Relaxed structures from a DFT study of Ti(CH3C(CH2)CH3)Cl3 adsorbed on Al-terminated Al3Ti(110)

They can include metastable forms and reference structures, such as a clean host or a free molecule. Learned potentials proposed many of the starting structures, and made any amorphous part.

A slab (Al66C4Cl3H8Ti19), relaxed in rev-vdW-DF2 with the first 48 atoms held:
100
Lattice="10.842 0 0 -2.7105 12.9145 0 0 0 27.5" pbc="T T F"
Al 1.355 2.152 6
Al 4.066 2.152 6
Al 6.776 2.152 6
Al 9.487 2.152 6
Al -1.355 6.457 6
Al 1.355 6.457 6
Al 4.066 6.457 6
Al 6.776 6.457 6
Al -1.355 10.762 6
Al 1.355 10.762 6
Al 4.066 10.762 6
Al 6.776 10.762 6
Al 0 0 7.355
Ti 2.711 0 7.355
Al 5.421 0 7.355
Ti 8.132 0 7.355
Ti 0 4.305 7.355
Al 2.71 4.305 7.355
Ti 5.421 4.305 7.355
Al 8.132 4.305 7.355
Al 0 8.61 7.355
Ti 2.711 8.61 7.355
Al 5.421 8.61 7.355
Ti 8.131 8.61 7.355
Al 1.355 2.152 8.71
Al 4.066 2.152 8.71
Al 6.776 2.152 8.71
Al 9.487 2.152 8.71
Al -1.355 6.457 8.71
Al 1.355 6.457 8.71
Al 4.066 6.457 8.71
Al 6.776 6.457 8.71
Al -1.355 10.762 8.71
Al 1.355 10.762 8.71
Al 4.066 10.762 8.71
Al 6.776 10.762 8.71
Ti 0 0 10.066
Al 2.711 0 10.066
Ti 5.421 0 10.066
Al 8.132 0 10.066
Al 0 4.305 10.066
Ti 2.71 4.305 10.066
Al 5.421 4.305 10.066
Ti 8.132 4.305 10.066
Ti 0 8.61 10.066
Al 2.711 8.61 10.066
Ti 5.421 8.61 10.066
Al 8.131 8.61 10.066
Al 1.358 2.144 11.418
Al 4.067 2.145 11.406
Al 6.782 2.155 11.37
Al 9.487 2.154 11.372
Al 4.064 6.449 11.408
Al -1.351 6.466 11.411
Al 1.356 6.456 11.412
Al 6.779 6.458 11.409
Al -1.35 10.771 11.405
Al 1.356 10.771 11.443
Al 4.072 10.758 11.355
Al 6.778 10.764 11.369
Ti 8.125 0.002 12.746
Ti 2.729 0.004 12.803
Ti -0.004 4.289 12.784
Ti 5.429 4.291 12.765
Ti 2.721 8.616 12.77
Ti 8.129 8.635 12.777
Al 10.835 0.006 12.904
Al 2.706 4.248 13.015
Al 8.135 4.34 12.953
Al 5.426 8.568 12.95
Al 0.002 8.674 13.015
Al 2.72 12.907 12.99
Al 6.808 2.166 13.996
Al 9.458 2.161 14.006
Al 4.1 10.741 13.96
Al 6.745 10.761 13.995
Al 4.094 2.159 14.136
Al 4.065 6.442 14.062
Al -1.347 6.469 14.066
Al 1.358 6.461 14.063
Al 6.781 6.458 14.07
Al -1.392 10.819 14.141
Al 1.323 2.076 14.179
Al 1.369 10.762 14.231
Ti 0.298 12.777 15.841
H 2.414 10.27 16.213
H 3.762 12.375 16.312
Cl 1.098 1.506 16.407
Cl 4.213 2.048 16.408
C 1.48 10.826 16.403
Cl -1.605 11.194 16.412
H 0.747 10.135 16.841
C 1.776 12.074 17.147
C 3.239 12.427 17.282
H 6.092 0.527 17.678
H 3.746 11.721 17.967
H -0.122 12.675 18.146
C 0.927 12.374 18.371
H 4.07 0.287 18.949
H 0.818 11.485 19.019

A slab (Al66C4Cl3H8Ti19), relaxed in rev-vdW-DF2 with the first 48 atoms held:
100
Lattice="10.842 0 0 -2.7105 12.9145 0 0 0 27.5" pbc="T T F"
Al 1.355 2.152 6
Al 4.066 2.152 6
Al 6.776 2.152 6
Al 9.487 2.152 6
Al -1.355 6.457 6
Al 1.355 6.457 6
Al 4.066 6.457 6
Al 6.776 6.457 6
Al -1.355 10.762 6
Al 1.355 10.762 6
Al 4.066 10.762 6
Al 6.776 10.762 6
Al 0 0 7.355
Ti 2.711 0 7.355
Al 5.421 0 7.355
Ti 8.132 0 7.355
Ti 0 4.305 7.355
Al 2.71 4.305 7.355
Ti 5.421 4.305 7.355
Al 8.132 4.305 7.355
Al 0 8.61 7.355
Ti 2.711 8.61 7.355
Al 5.421 8.61 7.355
Ti 8.131 8.61 7.355
Al 1.355 2.152 8.71
Al 4.066 2.152 8.71
Al 6.776 2.152 8.71
Al 9.487 2.152 8.71
Al -1.355 6.457 8.71
Al 1.355 6.457 8.71
Al 4.066 6.457 8.71
Al 6.776 6.457 8.71
Al -1.355 10.762 8.71
Al 1.355 10.762 8.71
Al 4.066 10.762 8.71
Al 6.776 10.762 8.71
Ti 0 0 10.066
Al 2.711 0 10.066
Ti 5.421 0 10.066
Al 8.132 0 10.066
Al 0 4.305 10.066
Ti 2.71 4.305 10.066
Al 5.421 4.305 10.066
Ti 8.132 4.305 10.066
Ti 0 8.61 10.066
Al 2.711 8.61 10.066
Ti 5.421 8.61 10.066
Al 8.131 8.61 10.066
Al 6.778 2.148 11.411
Al 1.357 2.157 11.399
Al 4.071 2.151 11.416
Al 9.487 2.157 11.41
Al 1.358 6.464 11.4
Al 4.063 6.458 11.392
Al 6.776 6.462 11.357
Al -1.367 10.764 11.355
Al 1.345 10.75 11.382
Al 4.056 10.758 11.427
Al 6.771 10.768 11.382
Al -1.353 6.46 11.457
Ti 8.112 8.622 12.738
Ti 0.015 4.31 12.763
Ti 5.436 4.32 12.771
Ti 2.691 8.597 12.816
Ti -0.008 12.891 12.771
Ti 5.42 12.89 12.791
Al 10.834 0.022 12.949
Al -0.036 8.602 12.863
Al 5.418 8.616 12.915
Al 2.718 4.326 12.987
Al 8.162 4.303 13.001
Al 2.713 12.869 13.033
Al 1.371 2.133 14.045
Al 6.822 6.465 13.974
Al -1.412 10.752 13.979
Al 6.783 10.76 14.017
Al 6.774 2.145 14.064
Al 9.491 2.144 14.067
Al 4.076 2.152 14.072
Al 4.123 6.449 14.097
Al 1.349 6.485 14.141
Al 1.307 10.755 14.071
Al -1.365 6.502 14.24
Al 4.074 10.7 14.2
Ti 2.509 8.447 15.604
H 0.744 4.576 15.776
C -0.555 6.932 16.086
H -0.829 7.989 16.225
Cl 0.836 10.157 16.28
C 0.948 6.706 16.364
Cl 4.231 6.876 16.387
Cl 4.094 10.184 16.482
C 1.18 5.192 16.58
H 2.245 4.932 16.672
H -1.147 6.338 16.815
H 0.667 4.89 17.513
H 2.076 8.299 17.625
C 1.41 7.396 17.671
H 0.534 7.772 18.221
H 1.979 6.701 18.302

A slab (Al66C4Cl3H8Ti19), relaxed in rev-vdW-DF2 with the first 48 atoms held:
100
Lattice="10.842 0 0 -2.7105 12.9145 0 0 0 27.5" pbc="T T F"
Al 1.355 2.152 6
Al 4.066 2.152 6
Al 6.776 2.152 6
Al 9.487 2.152 6
Al -1.355 6.457 6
Al 1.355 6.457 6
Al 4.066 6.457 6
Al 6.776 6.457 6
Al -1.355 10.762 6
Al 1.355 10.762 6
Al 4.066 10.762 6
Al 6.776 10.762 6
Al 0 0 7.355
Ti 2.711 0 7.355
Al 5.421 0 7.355
Ti 8.132 0 7.355
Ti 0 4.305 7.355
Al 2.71 4.305 7.355
Ti 5.421 4.305 7.355
Al 8.132 4.305 7.355
Al 0 8.61 7.355
Ti 2.711 8.61 7.355
Al 5.421 8.61 7.355
Ti 8.131 8.61 7.355
Al 1.355 2.152 8.71
Al 4.066 2.152 8.71
Al 6.776 2.152 8.71
Al 9.487 2.152 8.71
Al -1.355 6.457 8.71
Al 1.355 6.457 8.71
Al 4.066 6.457 8.71
Al 6.776 6.457 8.71
Al -1.355 10.762 8.71
Al 1.355 10.762 8.71
Al 4.066 10.762 8.71
Al 6.776 10.762 8.71
Ti 0 0 10.066
Al 2.711 0 10.066
Ti 5.421 0 10.066
Al 8.132 0 10.066
Al 0 4.305 10.066
Ti 2.71 4.305 10.066
Al 5.421 4.305 10.066
Ti 8.132 4.305 10.066
Ti 0 8.61 10.066
Al 2.711 8.61 10.066
Ti 5.421 8.61 10.066
Al 8.131 8.61 10.066
Al 1.359 2.149 11.362
Al 9.492 2.139 11.391
Al 4.063 2.157 11.381
Al 6.777 2.15 11.422
Al 1.358 6.458 11.411
Al 4.073 6.467 11.414
Al 6.779 6.457 11.412
Al 9.485 6.45 11.413
Al -1.35 10.757 11.363
Al 1.356 10.767 11.362
Al 4.066 10.777 11.395
Al 6.768 10.77 11.467
Ti 8.136 0.002 12.791
Ti 0.006 4.284 12.773
Ti 5.419 4.286 12.787
Ti 2.711 8.636 12.776
Ti 8.137 8.624 12.781
Ti -0.001 12.911 12.753
Al 5.421 0.012 12.911
Al -2.705 12.905 12.93
Al 2.716 4.339 12.956
Al 8.128 4.259 13.032
Al -0.001 8.569 12.956
Al 5.432 8.651 13.013
Al 1.399 2.156 13.988
Al 4.046 2.161 14.019
Al -1.341 10.752 13.988
Al 1.315 10.756 13.985
Al 9.513 2.136 14.099
Al 9.486 6.446 14.071
Al 1.36 6.455 14.073
Al 4.072 6.464 14.071
Al 6.778 6.454 14.062
Al 4.056 10.769 14.105
Al 6.751 2.114 14.207
Al 6.811 10.786 14.276
Ti 5.571 12.734 15.727
Cl 9.994 1.556 16.286
H 7.056 8.862 16.311
Cl 3.622 11.285 16.316
H -1.799 10.38 16.36
Cl 6.706 1.65 16.493
H -1.975 12.141 16.672
C 7 10.986 16.88
H 5.484 9.398 16.969
C 6.572 9.531 17.044
C -2.328 11.142 16.964
C 6.275 11.96 17.654
H 6.882 9.187 18.049
H -2.01 10.969 18.01
H 5.399 11.621 18.212
H 6.853 12.728 18.174

A slab (Al66C4Cl3H8Ti19), relaxed in rev-vdW-DF2 with the first 48 atoms held:
100
Lattice="10.842 0 0 -2.7105 12.9145 0 0 0 27.5" pbc="T T F"
Al 1.355 2.152 6
Al 4.066 2.152 6
Al 6.776 2.152 6
Al 9.487 2.152 6
Al -1.355 6.457 6
Al 1.355 6.457 6
Al 4.066 6.457 6
Al 6.776 6.457 6
Al -1.355 10.762 6
Al 1.355 10.762 6
Al 4.066 10.762 6
Al 6.776 10.762 6
Al 0 0 7.355
Ti 2.711 0 7.355
Al 5.421 0 7.355
Ti 8.132 0 7.355
Ti 0 4.305 7.355
Al 2.71 4.305 7.355
Ti 5.421 4.305 7.355
Al 8.132 4.305 7.355
Al 0 8.61 7.355
Ti 2.711 8.61 7.355
Al 5.421 8.61 7.355
Ti 8.131 8.61 7.355
Al 1.355 2.152 8.71
Al 4.066 2.152 8.71
Al 6.776 2.152 8.71
Al 9.487 2.152 8.71
Al -1.355 6.457 8.71
Al 1.355 6.457 8.71
Al 4.066 6.457 8.71
Al 6.776 6.457 8.71
Al -1.355 10.762 8.71
Al 1.355 10.762 8.71
Al 4.066 10.762 8.71
Al 6.776 10.762 8.71
Ti 0 0 10.066
Al 2.711 0 10.066
Ti 5.421 0 10.066
Al 8.132 0 10.066
Al 0 4.305 10.066
Ti 2.71 4.305 10.066
Al 5.421 4.305 10.066
Ti 8.132 4.305 10.066
Ti 0 8.61 10.066
Al 2.711 8.61 10.066
Ti 5.421 8.61 10.066
Al 8.131 8.61 10.066
Al 1.355 2.141 11.41
Al 4.065 2.15 11.419
Al 6.781 2.157 11.379
Al 9.486 2.153 11.369
Al 4.062 6.448 11.414
Al -1.357 6.464 11.415
Al 1.352 6.459 11.416
Al 6.775 6.457 11.415
Al 1.357 10.781 11.396
Al 4.067 10.765 11.36
Al 6.773 10.758 11.367
Al -1.346 10.773 11.455
Ti 8.132 0.003 12.747
Ti -0.007 4.286 12.782
Ti 5.427 4.283 12.785
Ti 2.713 8.629 12.778
Ti 8.125 8.638 12.789
Ti 0.018 12.913 12.771
Al 5.434 0.02 12.893
Al 10.835 0.009 12.887
Al 2.711 4.24 13.045
Al 8.131 4.342 12.959
Al 5.419 8.569 12.959
Al -0.01 8.661 13.043
Al 6.797 2.159 14.017
Al 9.456 2.167 13.999
Al 4.105 10.762 13.996
Al 6.746 10.766 13.983
Al 1.33 2.073 14.147
Al 4.06 6.445 14.072
Al -1.352 6.469 14.073
Al 1.357 6.452 14.068
Al 6.777 6.458 14.077
Al 1.395 10.775 14.094
Al 4.088 2.095 14.187
Al -1.382 10.885 14.24
Ti 0.028 12.586 15.942
Cl 2.24 11.532 16.237
H -1.989 10.031 16.251
Cl 0.943 1.415 16.363
C -1.654 11.073 16.401
Cl 4.123 1.757 16.486
H 0.213 9.131 16.668
H 8.311 11.685 16.658
C -0.483 11.085 17.313
C 0.109 9.724 17.593
H 1.101 9.797 18.058
H 2.361 0.197 18.226
H -0.548 9.154 18.277
C -0.476 12.039 18.494
H -1.431 12.011 19.051
H 0.352 11.797 19.174

A slab (Al66C4Cl3H8Ti19), relaxed in rev-vdW-DF2 with the first 48 atoms held:
100
Lattice="10.842 0 0 -2.7105 12.9145 0 0 0 27.5" pbc="T T F"
Al 1.355 2.152 6
Al 4.066 2.152 6
Al 6.776 2.152 6
Al 9.487 2.152 6
Al -1.355 6.457 6
Al 1.355 6.457 6
Al 4.066 6.457 6
Al 6.776 6.457 6
Al -1.355 10.762 6
Al 1.355 10.762 6
Al 4.066 10.762 6
Al 6.776 10.762 6
Al 0 0 7.355
Ti 2.711 0 7.355
Al 5.421 0 7.355
Ti 8.132 0 7.355
Ti 0 4.305 7.355
Al 2.71 4.305 7.355
Ti 5.421 4.305 7.355
Al 8.132 4.305 7.355
Al 0 8.61 7.355
Ti 2.711 8.61 7.355
Al 5.421 8.61 7.355
Ti 8.131 8.61 7.355
Al 1.355 2.152 8.71
Al 4.066 2.152 8.71
Al 6.776 2.152 8.71
Al 9.487 2.152 8.71
Al -1.355 6.457 8.71
Al 1.355 6.457 8.71
Al 4.066 6.457 8.71
Al 6.776 6.457 8.71
Al -1.355 10.762 8.71
Al 1.355 10.762 8.71
Al 4.066 10.762 8.71
Al 6.776 10.762 8.71
Ti 0 0 10.066
Al 2.711 0 10.066
Ti 5.421 0 10.066
Al 8.132 0 10.066
Al 0 4.305 10.066
Ti 2.71 4.305 10.066
Al 5.421 4.305 10.066
Ti 8.132 4.305 10.066
Ti 0 8.61 10.066
Al 2.711 8.61 10.066
Ti 5.421 8.61 10.066
Al 8.131 8.61 10.066
Al 1.355 2.141 11.41
Al 4.065 2.15 11.419
Al 6.781 2.157 11.379
Al 9.486 2.153 11.369
Al 4.062 6.448 11.414
Al -1.357 6.464 11.415
Al 1.352 6.459 11.415
Al 6.775 6.457 11.415
Al 1.357 10.781 11.395
Al 4.067 10.765 11.36
Al 6.773 10.758 11.367
Al -1.345 10.773 11.455
Ti 8.132 0.003 12.747
Ti -0.007 4.287 12.782
Ti 5.427 4.283 12.785
Ti 2.713 8.629 12.777
Ti 8.125 8.638 12.789
Ti 0.019 12.913 12.772
Al 5.434 0.021 12.892
Al 10.835 0.009 12.887
Al 2.711 4.24 13.045
Al 8.131 4.342 12.96
Al 5.419 8.57 12.959
Al -0.01 8.66 13.042
Al 6.797 2.159 14.017
Al 9.456 2.167 13.999
Al 4.105 10.763 13.996
Al 6.746 10.766 13.984
Al 1.33 2.074 14.146
Al 4.06 6.445 14.072
Al -1.352 6.47 14.073
Al 1.357 6.452 14.068
Al 6.777 6.459 14.077
Al 1.395 10.773 14.091
Al 4.088 2.096 14.187
Al -1.383 10.885 14.239
Ti 0.031 12.586 15.936
H -1.982 10.028 16.25
Cl 2.249 11.535 16.229
Cl 0.944 1.413 16.36
C -1.646 11.07 16.4
Cl 4.122 1.754 16.487
H 0.227 9.132 16.648
H 8.319 11.681 16.662
C -0.471 11.081 17.307
C 0.124 9.719 17.577
H 1.118 9.79 18.04
H 2.305 0.186 18.241
H -0.53 9.143 18.259
C -0.466 12.022 18.499
H 0.394 11.81 19.149
H -1.399 11.936 19.088

A slab (Al66C4Cl3H8Ti19), relaxed in rev-vdW-DF2 with the first 48 atoms held:
100
Lattice="10.842 0 0 -2.7105 12.9145 0 0 0 27.5" pbc="T T F"
Al 1.355 2.152 6
Al 4.066 2.152 6
Al 6.776 2.152 6
Al 9.487 2.152 6
Al -1.355 6.457 6
Al 1.355 6.457 6
Al 4.066 6.457 6
Al 6.776 6.457 6
Al -1.355 10.762 6
Al 1.355 10.762 6
Al 4.066 10.762 6
Al 6.776 10.762 6
Al 0 0 7.355
Ti 2.711 0 7.355
Al 5.421 0 7.355
Ti 8.132 0 7.355
Ti 0 4.305 7.355
Al 2.71 4.305 7.355
Ti 5.421 4.305 7.355
Al 8.132 4.305 7.355
Al 0 8.61 7.355
Ti 2.711 8.61 7.355
Al 5.421 8.61 7.355
Ti 8.131 8.61 7.355
Al 1.355 2.152 8.71
Al 4.066 2.152 8.71
Al 6.776 2.152 8.71
Al 9.487 2.152 8.71
Al -1.355 6.457 8.71
Al 1.355 6.457 8.71
Al 4.066 6.457 8.71
Al 6.776 6.457 8.71
Al -1.355 10.762 8.71
Al 1.355 10.762 8.71
Al 4.066 10.762 8.71
Al 6.776 10.762 8.71
Ti 0 0 10.066
Al 2.711 0 10.066
Ti 5.421 0 10.066
Al 8.132 0 10.066
Al 0 4.305 10.066
Ti 2.71 4.305 10.066
Al 5.421 4.305 10.066
Ti 8.132 4.305 10.066
Ti 0 8.61 10.066
Al 2.711 8.61 10.066
Ti 5.421 8.61 10.066
Al 8.131 8.61 10.066
Al 1.358 2.162 11.391
Al 6.776 2.155 11.36
Al 9.487 2.151 11.392
Al 1.363 6.449 11.388
Al -1.352 6.453 11.416
Al 4.074 6.459 11.364
Al 6.777 6.462 11.375
Al -1.357 10.762 11.411
Al 1.35 10.757 11.406
Al 4.063 10.763 11.409
Al 6.773 10.767 11.413
Al 4.065 2.151 11.451
Ti 5.437 4.315 12.744
Ti -0.014 12.908 12.745
Ti 8.119 0.019 12.771
Ti 0.01 4.301 12.822
Ti 2.717 8.586 12.776
Ti 8.128 8.594 12.788
Al 2.742 4.285 12.894
Al 8.129 4.311 12.915
Al 5.393 0.002 12.977
Al 10.837 0.019 12.991
Al -0.006 8.564 13.026
Al 5.424 8.642 12.955
Al 6.744 2.158 13.977
Al 4.113 6.457 13.988
Al 6.756 6.463 14.008
Al 9.431 2.139 14.107
Al 1.37 2.166 14.111
Al 1.403 6.464 14.094
Al -1.359 10.758 14.063
Al 1.346 10.759 14.057
Al 4.059 10.763 14.064
Al 6.773 10.767 14.073
Al 4.091 2.16 14.232
Al 9.461 6.413 14.171
Ti 0.187 4.173 15.554
C 3.325 2.272 16.173
C 1.786 2.458 16.17
H 3.945 4.383 16.34
H 3.169 0.092 16.408
Cl 9.496 2.489 16.427
Cl 9.316 5.779 16.413
Cl 1.688 5.89 16.37
H 1.296 1.523 16.499
H 4.759 0.755 16.854
C 3.673 0.953 16.875
H 5.135 3.215 16.937
C 4.055 3.424 16.866
H 1.498 3.187 16.974
H 3.361 0.991 17.938
H 3.669 3.562 17.896
